Relaxed point defects in Bi2O2Te (I4/mmm)

Each is one defect in a periodic cell, named by the atoms that it adds and removes. Nearby atoms may have rearranged, and its site needn't be the most stable one. Unless it was free, the lattice is the bulk crystal's, which may come from another functional.

Fe in place of one Bi atom (Bi23FeO24Te12, charge +1, atomic moments summing to 2.7 μB), relaxed in r2SCAN:
60
Lattice="7.9773 -7.9773 0 9.9716 1.9943 -6.3951 9.9716 1.9943 6.3951" pbc="T T T"
Bi 15.94 -3.969 -4.409
Bi 11.963 0.005 -4.407
O 11.969 -5.979 -3.19
O 15.991 -5.973 -3.207
O 13.967 -4.001 -3.172
O 17.958 -4.023 -3.183
O 21.923 -4.001 -3.163
O 7.987 -1.972 -3.205
O 11.954 -1.98 -3.208
O 15.955 -2.015 -3.205
O 19.937 -2.011 -3.207
O 6 0.011 -3.162
O 9.969 0.046 -3.173
O 13.947 -0.004 -3.171
O 17.953 -0.021 -3.151
O 11.934 1.991 -3.219
O 15.945 1.994 -3.2
O 9.968 -3.978 -3.141
Fe 17.945 -5.976 -2.654
Bi 9.956 -5.995 -1.984
Bi 14.018 -5.978 -1.97
Bi 17.938 -2.067 -1.972
Bi 5.964 -1.999 -1.973
Bi 13.95 -1.999 -1.993
Bi 21.94 -1.992 -1.978
Bi 9.965 -1.921 -1.967
Bi 13.893 1.977 -1.978
Bi 17.953 1.998 -1.992
Te 7.979 -3.977 0.009
Te 11.982 -3.997 0.005
Te 15.953 -3.985 0.035
Te 19.956 -3.997 0.037
Te 23.928 -4.01 -0.006
Te 4.008 -0.022 -0.003
Te 7.984 -0.007 0.04
Te 11.992 -0.024 0.032
Te 15.958 -0.015 0.018
Te 19.948 -0.017 0.005
Te 23.936 -0.018 0.005
Bi 17.942 -5.972 1.906
Bi 9.966 -5.974 1.999
Bi 13.948 -5.978 2.002
Bi 6.011 -1.954 1.991
Bi 9.953 -1.996 2.001
Bi 13.953 -1.98 1.958
Bi 17.949 -1.968 2.014
Bi 21.895 -2.003 2.002
Bi 13.959 2.023 2.009
Bi 17.944 2.015 1.997
O 15.952 -5.987 3.208
O 13.954 -3.997 3.186
O 17.949 -3.991 3.164
O 11.955 -2.004 3.234
O 15.969 -1.99 3.236
O 9.969 0.003 3.16
O 13.965 0.008 3.187
O 11.967 1.996 3.214
Bi 15.959 -4.004 4.39
Bi 11.949 0.004 4.391
Te 9.971 1.98 6.362

Fe in place of one Bi atom (Bi23FeO24Te12, charge +3, atomic moments summing to 4.1 μB), loosely relaxed in r2SCAN:
60
Lattice="7.9773 -7.9773 0 9.9716 1.9943 -6.3951 9.9716 1.9943 6.3951" pbc="T T T"
Bi 12.053 -0.061 -4.468
Bi 16.004 -4.06 -4.407
O 11.954 1.975 -3.392
O 15.974 -2.069 -3.266
O 10.01 0.026 -3.253
O 16.076 -6.043 -3.19
O 14.03 -4.051 -3.151
O 17.987 -4.14 -3.195
O 7.975 -1.992 -3.187
O 11.988 -2.009 -3.21
O 6.009 0.01 -3.156
O 13.968 -0.024 -3.208
O 11.987 -5.988 -3.127
O 9.965 -4.008 -3.132
O 17.939 -0.065 -3.148
Fe 10.094 1.905 -2.664
Bi 14.081 1.952 -2.075
Bi 9.96 -2.056 -2.005
Bi 14.049 -2.068 -2.009
Bi 17.935 -2.093 -1.997
Bi 21.966 -1.973 -2.016
Bi 9.971 -6.012 -1.936
Bi 14.081 -6.023 -1.908
Bi 5.95 -1.993 -1.933
Bi 17.926 1.944 -1.939
Te 11.476 1.112 -0.367
Te 8.003 -3.98 -0.001
Te 19.883 -4.029 -0.032
Te 23.863 -4.013 0
Te 11.975 -3.736 0.019
Te 19.908 -0.312 0.002
Te 7.987 -0.014 0.036
Te 15.8 0.004 -0.045
Te 23.898 -0.012 0.004
Te 4.05 0.071 0.009
Te 19.907 3.89 -0.032
Te 15.925 -3.957 0.057
Bi 10.022 -5.992 1.939
Bi 6.052 -2.029 1.931
Bi 13.988 -5.968 1.986
Bi 9.922 -2.051 2.028
Bi 14.023 -2.038 1.996
Bi 17.976 1.986 1.999
Bi 17.894 -1.994 2.076
Bi 21.996 -2.008 2.057
Bi 14.021 2.05 2.091
Bi 17.8 -5.939 2.157
O 6.039 -0.029 3.124
O 11.986 -5.973 3.162
O 9.95 -4.026 3.16
O 13.98 -3.957 3.18
O 11.94 -1.979 3.217
O 9.932 -0.008 3.205
O 13.938 0.051 3.203
O 11.931 2.01 3.249
O 17.913 -3.95 3.305
O 15.924 -1.977 3.297
O 15.857 -5.996 3.366
Bi 11.96 -0.002 4.396
Bi 15.913 -3.97 4.543

Fe in place of one Bi atom (Bi23FeO24Te12, charge -3, atomic moments summing to 3.9 μB), relaxed in r2SCAN:
60
Lattice="7.9773 -7.9773 0 9.9716 1.9943 -6.3951 9.9716 1.9943 6.3951" pbc="T T T"
Te 13.952 -1.999 -6.371
Bi 15.933 -3.963 -4.431
Bi 12.009 -0.029 -4.41
O 11.987 -5.974 -3.204
O 15.976 -5.979 -3.225
O 13.978 -3.998 -3.156
O 17.966 -4.036 -3.165
O 7.996 -1.968 -3.205
O 11.948 -1.983 -3.203
O 15.958 -2.023 -3.21
O 11.945 1.98 -3.232
O 9.949 -3.986 -3.128
O 21.914 -4.012 -3.135
O 5.98 0.009 -3.149
O 9.975 0.033 -3.148
O 13.953 -0.017 -3.13
O 17.934 -0.037 -3.123
Fe 9.968 1.987 -2.706
Bi 13.948 -2.02 -1.972
Bi 17.941 -2.049 -1.953
Bi 21.942 -1.967 -1.953
Bi 17.94 2.033 -1.951
Bi 9.972 -5.973 -1.941
Bi 13.991 -5.946 -1.944
Bi 5.974 -1.989 -1.948
Bi 9.959 -1.899 -1.916
Bi 13.927 1.974 -1.949
Te 23.964 -4.015 -0.052
Te 19.994 -0.024 -0.055
Te 7.934 -3.984 0.009
Te 11.932 -4.002 -0.042
Te 15.938 -3.991 0.047
Te 7.933 -0.055 0.022
Te 3.951 -0.002 0.01
Te 11.96 -0.024 0.038
Te 15.992 -0.001 0.04
Te 19.993 -3.974 0.087
Bi 17.958 -5.954 1.876
Bi 6.058 -1.969 1.949
Bi 10.004 -5.983 1.994
Bi 13.966 -5.971 1.976
Bi 9.951 -1.97 1.983
Bi 13.961 -1.968 1.955
Bi 17.969 -2.002 1.989
Bi 21.853 -2.03 1.953
Bi 13.956 2.001 1.97
Bi 17.913 1.99 1.983
O 9.949 0.011 3.136
O 15.966 -5.98 3.218
O 9.971 -4 3.179
O 13.942 -3.995 3.163
O 17.949 -3.991 3.151
O 11.967 -1.999 3.24
O 15.965 -1.991 3.238
O 5.99 0.01 3.173
O 13.963 0.009 3.165
O 11.965 1.99 3.216
Bi 15.974 -3.999 4.423
Bi 11.928 0.028 4.423
Te 9.964 1.988 6.351

Fe in place of one Bi atom (Bi23FeO24Te12, charge -2, atomic moments summing to 3.2 μB), relaxed in r2SCAN:
60
Lattice="7.9773 -7.9773 0 9.9716 1.9943 -6.3951 9.9716 1.9943 6.3951" pbc="T T T"
Bi 15.932 -3.944 -4.419
Bi 11.987 -0.002 -4.41
O 11.972 -5.975 -3.2
O 15.981 -5.968 -3.226
O 13.96 -3.998 -3.153
O 17.954 -4.023 -3.179
O 7.994 -1.97 -3.21
O 11.949 -1.975 -3.216
O 15.945 -2.01 -3.208
O 19.932 -2.012 -3.206
O 9.961 0.043 -3.158
O 11.937 1.989 -3.228
O 9.967 -3.983 -3.124
O 21.923 -4.007 -3.145
O 5.996 0.009 -3.144
O 13.944 -0.006 -3.149
O 17.947 -0.024 -3.141
Fe 17.945 -5.973 -2.689
Bi 9.949 -6.007 -1.96
Bi 14.009 -5.961 -1.952
Bi 5.954 -2.014 -1.963
Bi 13.945 -1.984 -1.97
Bi 17.944 -2.047 -1.956
Bi 9.964 -1.929 -1.952
Bi 13.924 1.982 -1.95
Bi 17.973 2.014 -1.964
Bi 21.963 -1.978 -1.948
Te 7.975 -3.981 0.014
Te 11.976 -4 0.01
Te 15.958 -4.004 0.044
Te 23.914 -3.99 -0.03
Te 3.987 -0.026 0
Te 11.977 -0.026 0.047
Te 15.948 -0.013 0.022
Te 19.925 -0.006 -0.017
Te 19.954 -3.972 0.076
Te 7.97 -0.036 0.069
Bi 17.945 -5.972 1.852
Bi 13.959 -1.985 1.929
Bi 9.995 -5.957 1.996
Bi 13.968 -5.98 1.982
Bi 9.969 -1.99 1.978
Bi 17.964 -1.994 1.991
Bi 21.885 -2.032 1.975
Bi 6.047 -1.936 1.959
Bi 13.952 2.008 1.985
Bi 17.931 1.995 1.989
O 15.953 -5.99 3.216
O 13.955 -4.003 3.174
O 17.954 -3.989 3.155
O 11.96 -2.007 3.239
O 15.973 -1.995 3.242
O 5.975 -0.005 3.19
O 9.969 -0.002 3.154
O 13.968 0.009 3.176
O 11.977 1.992 3.222
Bi 15.962 -4.009 4.417
Bi 11.938 0.012 4.412
Te 9.96 1.985 6.328
Te 13.945 -2.006 6.367

Fe in place of one Bi atom (Bi23FeO24Te12, atomic moments summing to 4.6 μB), loosely relaxed in r2SCAN:
60
Lattice="7.9773 -7.9773 0 9.9716 1.9943 -6.3951 9.9716 1.9943 6.3951" pbc="T T T"
Te 13.961 -1.994 -6.389
Bi 15.942 -3.969 -4.422
Bi 11.974 -0.003 -4.42
O 11.969 -5.983 -3.195
O 16.009 -5.969 -3.214
O 13.963 -4.003 -3.171
O 17.952 -4.046 -3.166
O 21.923 -4.003 -3.162
O 7.982 -1.974 -3.209
O 11.953 -1.984 -3.21
O 15.96 -2.006 -3.204
O 19.933 -2.011 -3.208
O 5.997 0.007 -3.162
O 13.954 0 -3.168
O 9.967 0.056 -3.167
O 11.909 1.987 -3.213
O 9.96 -3.981 -3.145
O 17.956 -0.015 -3.15
Fe 9.963 1.987 -2.666
Bi 9.964 -5.993 -1.98
Bi 14.006 -5.991 -1.951
Bi 5.965 -2.01 -1.964
Bi 13.955 -2.011 -1.974
Bi 21.945 -2.003 -1.971
Bi 13.915 1.978 -1.951
Bi 17.958 1.994 -1.985
Bi 17.955 -2.059 -1.949
Bi 9.959 -1.945 -1.947
Te 7.966 -3.953 0.011
Te 11.969 -3.99 -0.011
Te 19.91 -4.023 0.01
Te 23.92 -3.97 -0.009
Te 4.012 -0.014 0
Te 8.015 0.025 0.009
Te 15.965 0.009 0.025
Te 19.953 -0.014 0.008
Te 15.922 -3.956 0.06
Te 12.001 -0.032 0.056
Bi 17.95 -5.969 1.891
Bi 13.959 -1.982 1.938
Bi 9.964 -5.984 2.006
Bi 13.958 -5.975 1.977
Bi 6.011 -1.966 1.989
Bi 9.97 -1.988 1.982
Bi 17.94 -1.981 1.986
Bi 21.903 -2.004 1.994
Bi 13.953 2.001 1.984
Bi 17.939 1.998 1.996
O 15.953 -5.984 3.208
O 13.947 -3.997 3.185
O 17.946 -3.987 3.163
O 11.947 -2.006 3.239
O 15.967 -1.989 3.242
O 5.979 0.003 3.194
O 9.97 0.008 3.158
O 13.966 0.009 3.195
O 11.969 1.99 3.214
Bi 15.964 -4.015 4.411
Bi 11.948 0.002 4.414
Te 17.953 -5.98 6.339

Fe in place of one Bi atom (Bi23FeO24Te12, charge +2, atomic moments summing to 4.7 μB), relaxed in r2SCAN:
60
Lattice="7.9773 -7.9773 0 9.9716 1.9943 -6.3951 9.9716 1.9943 6.3951" pbc="T T T"
Te 13.972 -2 -6.383
Bi 15.892 -3.925 -4.44
Bi 11.901 0.074 -4.345
O 16.001 -5.953 -3.255
O 13.948 -3.989 -3.184
O 17.933 -4.031 -3.228
O 21.934 -4.016 -3.161
O 8.002 -1.979 -3.22
O 15.938 -1.994 -3.221
O 11.928 -1.939 -3.217
O 5.998 -0.007 -3.174
O 13.919 0.03 -3.159
O 17.949 -0.005 -3.158
O 15.94 1.997 -3.181
O 9.965 -3.971 -3.145
O 9.929 0.137 -3.1
O 11.841 2.036 -3.131
Fe 17.835 -5.874 -2.507
Bi 9.968 -5.99 -1.983
Bi 13.954 -5.947 -1.976
Bi 5.981 -2.006 -1.986
Bi 13.913 -1.967 -2.009
Bi 17.919 -2.01 -1.98
Bi 21.95 -2.011 -1.984
Bi 9.965 -1.927 -1.951
Bi 17.953 1.993 -1.976
Bi 13.902 1.993 -1.94
Te 16.255 -4.345 -0.269
Te 8.009 -3.955 0.015
Te 12.054 -4.008 -0.027
Te 23.922 -4.031 -0.007
Te 7.972 -0.084 0.015
Te 15.96 -0.125 -0.035
Te 4.006 -0.02 -0.005
Te 11.963 -0.014 0.028
Te 19.955 -0.008 0.002
Te 19.98 -3.978 0.05
Bi 9.952 -5.978 2.016
Bi 13.945 -6.01 2.021
Bi 5.974 -1.95 1.997
Bi 9.958 -1.987 2.018
Bi 17.979 -1.959 2.021
Bi 21.884 -1.986 1.976
Bi 13.919 -1.94 1.992
Bi 10.007 1.981 1.967
Bi 13.963 2.022 2.012
Bi 17.942 2.029 2.009
O 15.966 -6.001 3.21
O 9.981 -4.007 3.188
O 13.977 -4.011 3.16
O 17.963 -3.999 3.163
O 21.926 -3.979 3.175
O 11.989 -2.008 3.241
O 15.976 -2.008 3.211
O 9.981 -0.019 3.199
O 13.961 -0.01 3.182
O 11.993 1.987 3.246
Bi 15.959 -4.004 4.372
Bi 11.961 -0.004 4.439
Te 17.95 -5.977 6.365
